Relaxed point defects in Li3InGeSe5 (Pna21)

Each is one defect in a periodic cell, named by the atoms that it adds and removes. Nearby atoms may have rearranged, and its site needn't be the most stable one. Unless it was free, the lattice is the bulk crystal's, which may come from another functional.

Ge in place of one In atom (Ge17In15Li48Se80, charge +1), relaxed in r2SCAN:
160
Lattice="14.3729 0 0 7.1865 0 -13.364 0 20.7201 0" pbc="T T T"
Li 19.09 1.852 -13.36
Li 12.037 10.486 -13.357
Li 11.923 1.865 -13.328
Li 8.328 8.513 -13.334
Li 15.52 8.503 -13.339
Li 12.049 14.443 -13.343
Li 19.234 14.442 -13.342
Li 8.458 16.635 -13.338
Li 15.644 16.638 -13.343
Li 8.445 20.606 -13.326
Se 8.428 12.37 -11.02
Se 15.618 12.367 -11.018
Se 12.026 18.71 -11.017
Se 19.208 18.704 -11.017
Se 8.358 0.225 -10.753
Se 15.56 0.216 -10.834
Se 11.747 2.138 -10.772
Se 18.959 2.146 -10.833
Se 8.4 4.106 -10.789
Se 11.995 6.281 -10.753
Se 8.187 8.23 -10.806
Se 15.343 8.221 -10.809
Se 19.15 10.15 -10.832
Se 11.958 10.155 -10.823
Se 12.014 14.384 -10.801
Se 19.2 14.385 -10.8
Se 8.422 16.693 -10.794
Se 15.607 16.691 -10.8
Se 15.618 4.074 -10.745
Se 19.213 6.286 -10.744
Ge 16.761 2.05 -10.101
Ge 9.528 2.11 -10.135
Ge 5.978 8.316 -10.108
Ge 13.136 8.303 -10.104
Li 5.896 0.113 -10.017
Li 13.128 0.097 -10.009
Li 5.953 4.089 -10.004
Li 13.136 4.108 -10.009
Li 9.513 6.259 -10.003
Li 16.727 6.276 -10.003
Li 16.712 10.243 -10.013
Li 9.529 10.259 -10.01
Li 6.059 12.219 -10.023
Li 13.249 12.219 -10.019
In 9.546 14.496 -10.034
In 16.731 14.497 -10.033
In 5.951 16.573 -10.031
In 13.14 16.574 -10.036
Li 9.664 18.847 -10.012
Li 16.835 18.858 -10.023
Se 16.794 2.018 -7.672
Se 13.053 8.304 -7.67
Se 5.967 8.368 -7.675
Se 9.454 2.157 -7.608
Se 13.18 3.991 -7.472
Se 16.802 6.29 -7.46
Se 9.608 10.534 -7.479
Se 16.78 10.535 -7.483
Se 6.213 12.471 -7.502
Se 13.397 12.473 -7.499
Se 9.804 18.641 -7.489
Se 16.991 18.601 -7.5
Se 6.015 20.511 -7.5
Se 13.19 20.549 -7.481
Se 6.165 4.063 -7.4
Se 9.487 6.128 -7.399
Se 9.556 14.404 -7.405
Se 16.741 14.411 -7.402
Se 5.962 16.656 -7.401
Se 13.14 16.672 -7.403
Ge 8.407 12.386 -6.757
Ge 15.594 12.392 -6.759
Ge 4.812 18.669 -6.758
Ge 12.005 18.692 -6.754
Li 4.788 1.83 -6.664
Li 11.914 1.866 -6.671
Ge 8.441 4.115 -6.688
In 15.647 4.117 -6.67
In 12.044 6.145 -6.656
Li 8.312 8.493 -6.664
Li 15.485 8.48 -6.7
Li 4.838 10.492 -6.672
Li 12.034 10.488 -6.666
Li 4.862 14.437 -6.66
Li 12.049 14.441 -6.661
Li 8.462 16.641 -6.67
Li 15.64 16.632 -6.66
Li 8.414 20.602 -6.661
Li 15.639 20.611 -6.688
In 4.883 6.266 -6.646
Se 8.451 4.043 -4.259
Se 8.429 12.36 -4.334
Se 15.618 12.363 -4.336
Se 4.839 18.712 -4.335
Se 12.03 18.712 -4.331
Se 15.565 0.198 -4.153
Se 4.584 2.129 -4.162
Se 11.793 2.102 -4.166
Se 8.171 8.245 -4.153
Se 15.35 8.227 -4.174
Se 8.358 0.17 -4.146
Se 4.769 10.153 -4.141
Se 11.957 10.153 -4.14
Se 4.825 14.385 -4.12
Se 12.014 14.385 -4.121
Se 8.419 16.683 -4.126
Se 15.609 16.691 -4.118
Se 15.618 4.062 -4.047
Se 4.843 6.292 -4.037
Se 12.009 6.28 -4.047
Ge 9.598 1.987 -3.468
Ge 2.386 2.034 -3.417
Li 9.519 6.292 -3.352
Ge 5.978 8.33 -3.398
Ge 13.163 8.32 -3.419
In 2.357 14.496 -3.353
In 9.546 14.494 -3.354
In 5.952 16.574 -3.356
In 13.142 16.572 -3.353
Li 5.915 0.114 -3.314
Li 13.148 0.091 -3.312
Li 5.936 4.082 -3.344
Li 13.127 4.077 -3.311
Li 2.338 6.285 -3.325
Li 2.335 10.236 -3.329
Li 9.531 10.248 -3.32
Li 6.056 12.22 -3.337
Li 13.246 12.22 -3.339
Li 9.66 18.825 -3.337
Li 2.466 18.853 -3.33
Se 2.371 2.013 -0.99
Se 9.525 2.049 -1.048
Se 5.961 8.346 -0.976
Se 13.145 8.34 -0.992
Se 5.96 4.027 -0.801
Se 13.128 4.016 -0.785
Se 9.55 6.333 -0.808
Se 2.358 6.351 -0.794
Se 2.419 10.55 -0.802
Se 9.606 10.549 -0.797
Se 6.214 12.479 -0.817
Se 13.401 12.48 -0.819
Se 2.615 18.614 -0.803
Se 9.809 18.609 -0.817
Se 6.007 20.541 -0.789
Se 13.205 20.533 -0.784
Se 2.37 14.419 -0.721
Se 9.555 14.419 -0.723
Se 5.961 16.666 -0.724
Se 13.15 16.661 -0.72
In 1.231 4.153 -0.071
Ge 1.223 12.399 -0.081
Ge 8.41 12.399 -0.078
Ge 4.817 18.682 -0.076
Ge 12.005 18.677 -0.076
In 8.417 4.163 -0.006
In 4.823 6.216 -0.025
In 12.016 6.216 -0.018
Li 12.04 10.483 -0.002
Li 8.448 20.609 -0.01

One interstitial Li atom (Ge16In16Li49Se80, charge +1), relaxed in r2SCAN:
161
Lattice="14.3729 0 0 7.1865 0 -13.364 0 20.7201 0" pbc="T T T"
In 8.441 4.116 -13.356
In 15.61 4.071 -13.353
In 12.014 6.189 -13.362
Li 11.921 1.835 -13.347
Li 19.106 1.851 -13.342
In 19.245 6.185 -13.348
Li 8.277 8.449 -13.303
Li 19.227 10.476 -13.331
Li 12.046 14.424 -13.319
Li 19.229 14.493 -13.299
Li 8.459 16.633 -13.321
Li 15.619 16.677 -13.315
Li 8.451 20.596 -13.344
Li 15.632 20.577 -13.338
Li 14.255 10.353 -12.165
Se 8.428 12.378 -10.991
Se 15.648 12.418 -10.981
Se 12.023 18.721 -10.998
Se 19.204 18.719 -10.997
Se 15.321 8.32 -10.897
Se 12.031 10.191 -10.856
Se 8.361 0.201 -10.816
Se 15.546 0.222 -10.815
Se 11.756 2.127 -10.833
Se 18.945 2.137 -10.826
Se 8.193 8.244 -10.79
Se 19.175 10.172 -10.804
Se 12.002 14.411 -10.781
Se 19.201 14.398 -10.764
Se 8.421 16.702 -10.782
Se 15.594 16.707 -10.781
Se 8.42 4.063 -10.728
Se 15.611 4.081 -10.729
Se 12.003 6.283 -10.721
Se 19.217 6.312 -10.721
Ge 9.562 2.04 -10.086
Ge 16.754 2.054 -10.076
Ge 5.992 8.33 -10.061
Ge 13.131 8.279 -10.054
Li 5.931 0.131 -10.001
Li 13.119 0.132 -10
Li 5.928 4.087 -9.983
Li 13.125 4.06 -9.982
Li 9.503 6.259 -9.955
Li 16.718 6.318 -10.026
Li 9.544 10.27 -10
Li 16.78 10.277 -9.96
Li 6.065 12.228 -9.978
In 9.533 14.513 -10.004
In 16.757 14.569 -9.952
In 5.955 16.601 -10.005
In 13.127 16.603 -9.998
Li 9.651 18.875 -10.004
Li 16.832 18.888 -10.004
Li 13.235 12.33 -9.928
Se 9.547 2.013 -7.661
Se 16.732 2.026 -7.654
Se 13.137 8.346 -7.653
Se 5.959 8.36 -7.637
Se 13.151 4.03 -7.452
Se 16.736 6.35 -7.472
Se 9.619 10.554 -7.462
Se 6.217 12.48 -7.46
Se 9.811 18.599 -7.49
Se 16.992 18.604 -7.489
Se 6.014 20.528 -7.474
Se 13.203 20.53 -7.476
Se 5.949 4.037 -7.448
Se 9.542 6.338 -7.423
Se 16.799 10.563 -7.447
Se 13.403 12.49 -7.443
Se 9.556 14.425 -7.372
Se 5.957 16.661 -7.377
Se 13.155 16.667 -7.375
Se 16.751 14.436 -7.34
Li 4.733 1.86 -6.663
Li 11.92 1.859 -6.663
In 8.418 4.131 -6.676
In 15.617 4.155 -6.68
In 4.828 6.229 -6.682
In 12.01 6.201 -6.674
Ge 8.417 12.4 -6.736
Ge 15.604 12.41 -6.715
Ge 4.814 18.688 -6.744
Ge 12.004 18.691 -6.744
Li 8.447 20.599 -6.668
Li 15.634 20.608 -6.664
Li 8.335 8.509 -6.62
Li 15.525 8.505 -6.647
Li 4.86 10.486 -6.623
Li 12.042 10.49 -6.627
Li 4.881 14.446 -6.6
Li 12.05 14.466 -6.63
Li 8.45 16.651 -6.647
Li 15.64 16.66 -6.624
Se 8.435 12.377 -4.301
Se 15.622 12.38 -4.298
Se 4.83 18.716 -4.317
Se 12.026 18.72 -4.318
Se 8.363 0.189 -4.141
Se 15.55 0.206 -4.137
Se 4.579 2.122 -4.146
Se 11.76 2.126 -4.147
Se 8.41 4.047 -4.051
Se 15.619 4.074 -4.055
Se 12.028 6.296 -4.051
Se 15.354 8.231 -4.139
Se 8.197 8.267 -4.083
Se 4.789 10.194 -4.076
Se 11.968 10.17 -4.102
Se 4.848 14.381 -4.051
Se 12.031 14.399 -4.094
Se 8.414 16.721 -4.106
Se 15.615 16.702 -4.087
Se 4.838 6.316 -4.04
Ge 2.381 2.045 -3.413
Ge 9.564 2.027 -3.413
Ge 5.986 8.334 -3.396
Ge 13.161 8.316 -3.391
In 9.556 14.535 -3.393
Li 5.937 0.121 -3.322
Li 13.123 0.129 -3.319
Li 5.925 4.08 -3.312
Li 13.127 4.076 -3.311
Li 9.532 6.241 -3.349
Li 2.342 6.277 -3.296
Li 2.332 10.241 -3.346
Li 9.555 10.272 -3.269
Li 13.25 12.228 -3.302
In 2.367 14.514 -3.323
In 5.95 16.6 -3.324
In 13.144 16.6 -3.326
Li 2.462 18.879 -3.317
Li 9.659 18.877 -3.322
Li 6.075 12.231 -3.244
Se 2.372 1.999 -0.985
Se 9.548 1.964 -0.985
Se 13.114 8.34 -0.965
Se 5.959 8.343 -0.945
Se 5.958 4.013 -0.769
Se 13.167 4.004 -0.77
Se 9.61 6.206 -0.815
Se 2.363 6.326 -0.753
Se 2.254 10.527 -0.824
Se 13.343 12.52 -0.779
Se 2.62 18.588 -0.8
Se 9.816 18.59 -0.808
Se 6.021 20.505 -0.795
Se 13.206 20.528 -0.79
Se 9.554 10.534 -0.692
Se 6.224 12.374 -0.669
Se 2.365 14.403 -0.689
Se 9.559 14.484 -0.74
Se 5.956 16.645 -0.694
Se 13.157 16.669 -0.698
Li 8.399 8.255 -0.145
Li 4.593 10.377 -0.1
Ge 8.475 12.492 -0.054
Ge 4.813 18.674 -0.057
Ge 12.009 18.689 -0.058
Ge 1.164 12.42 -0.048
